Relaxed crystal structures

Be9Sc2N8 (P63/mmc), relaxed in r2SCAN:
{"group": "P6_3/mmc", "cell": {"a": 2.938, "c": 39.509}, "sites": [["Sc", "4f", "1/3", "2/3", 0.6554], ["Be", "4f", "1/3", "2/3", 0.019], ["Be", "4e", 0, 0, 0.0606], ["Be", "4f", "1/3", "2/3", 0.1028], ["Be", "4e", 0, 0, 0.208], ["Be", "2c", "1/3", "2/3", 0.25], ["N", "2a", 0, 0, 0], ["N", "4f", "1/3", "2/3", 0.0608], ["N", "4e", 0, 0, 0.1209], ["N", "4f", "1/3", "2/3", 0.1899], ["N", "2b", 0, 0, 0.25]]}

Sc2AlN3 (C2/m), relaxed in r2SCAN:
{"group": "C2/m", "cell": {"a": 15.548, "b": 3.123, "c": 5.619, "beta": 94.41}, "sites": [["Sc", "4i", 0.3326, 0, 0.9382], ["Sc", "4i", 0.8358, 0, 0.4233], ["Al", "4i", 0.9716, 0, 0.7812], ["N", "4i", 0.9155, 0, 0.0922], ["N", "4i", 0.4165, 0, 0.6383], ["N", "4i", 0.7467, 0, 0.7462]]}

Sc2Hf3N6 (C2/m), relaxed in r2SCAN:
{"group": "C2/m", "cell": {"a": 5.619, "b": 9.451, "c": 5.535, "beta": 110.97}, "sites": [["Hf", "4g", 0, 0.1725, 0], ["Hf", "2c", 0, 0, 0.5], ["Sc", "4h", 0, 0.6597, 0.5], ["N", "4i", 0.2226, 0, 0.2633], ["N", "8j", 0.2716, 0.3216, 0.2542]]}

Sc2Th3N6 (C2/m), relaxed in r2SCAN:
{"group": "C2/m", "cell": {"a": 6.255, "b": 10.634, "c": 5.786, "beta": 110.77}, "sites": [["Sc", "4g", 0, 0.1677, 0], ["Th", "2c", 0, 0, 0.5], ["Th", "4h", 0, 0.6572, 0.5], ["N", "4i", 0.1995, 0, 0.2392], ["N", "8j", 0.2747, 0.3104, 0.2589]]}

Sc2Th3N6 (R-3c), relaxed in r2SCAN:
{"group": "R-3c", "cell": {"a": 9.828, "c": 11.38}, "sites": [["Th", "18e", 0.3509, 0, 0.25], ["Sc", "6a", 0, 0, 0.25], ["Sc", "6b", 0, 0, 0], ["N", "36f", 0.1896, 0.0296, 0.1166]]}

ScTh3N5 (P3m1), relaxed in HSEsol:
{"group": "P3m1", "cell": {"a": 3.789, "c": 11.779}, "sites": [["Th", "1a", 0, 0, 0], ["Th", "1a", 0, 0, 0.482], ["Th", "1b", "1/3", "2/3", 0.7397], ["Sc", "1b", "1/3", "2/3", 0.2583], ["N", "1b", "1/3", "2/3", 0.0892], ["N", "1c", "2/3", "1/3", 0.3202], ["N", "1b", "1/3", "2/3", 0.5286], ["N", "1a", 0, 0, 0.6858], ["N", "1c", "2/3", "1/3", 0.8918]]}

Sc2Th3N6 (R-3c), relaxed in HSEsol:
{"group": "R-3c", "cell": {"a": 9.712, "c": 11.281}, "sites": [["Th", "18e", 0.3529, 0, 0.25], ["Sc", "6a", 0, 0, 0.25], ["Sc", "6b", 0, 0, 0], ["N", "36f", 0.1894, 0.0286, 0.1164]]}

ScAl4N5 (R3m), relaxed in HSEsol:
{"group": "R3m", "cell": {"a": 3.116, "c": 75.623}, "sites": [["Sc", "3a", 0, 0, 0.6792], ["Sc", "3a", 0, 0, 0.0477], ["Al", "3a", 0, 0, 0.4134], ["Al", "3a", 0, 0, 0.7795], ["Al", "3a", 0, 0, 0.479], ["Al", "3a", 0, 0, 0.8452], ["Al", "3a", 0, 0, 0.5447], ["Al", "3a", 0, 0, 0.9108], ["Al", "3a", 0, 0, 0.6103], ["Al", "3a", 0, 0, 0.9765], ["N", "3a", 0, 0, 0.0009], ["N", "3a", 0, 0, 0.3685], ["N", "3a", 0, 0, 0.7377], ["N", "3a", 0, 0, 0.438], ["N", "3a", 0, 0, 0.8042], ["N", "3a", 0, 0, 0.5037], ["N", "3a", 0, 0, 0.8698], ["N", "3a", 0, 0, 0.5693], ["N", "3a", 0, 0, 0.9355], ["N", "3a", 0, 0, 0.635]]}

Sc5AlN6 (C2/m), relaxed in r2SCAN:
{"group": "C2/m", "cell": {"a": 5.433, "b": 9.41, "c": 5.429, "beta": 109.49}, "sites": [["Al", "2b", 0, 0.5, 0], ["Sc", "4g", 0, 0.1668, 0], ["Sc", "2c", 0, 0, 0.5], ["Sc", "4h", 0, 0.6658, 0.5], ["N", "4i", 0.2576, 0, 0.2442], ["N", "8j", 0.2435, 0.338, 0.2444]]}
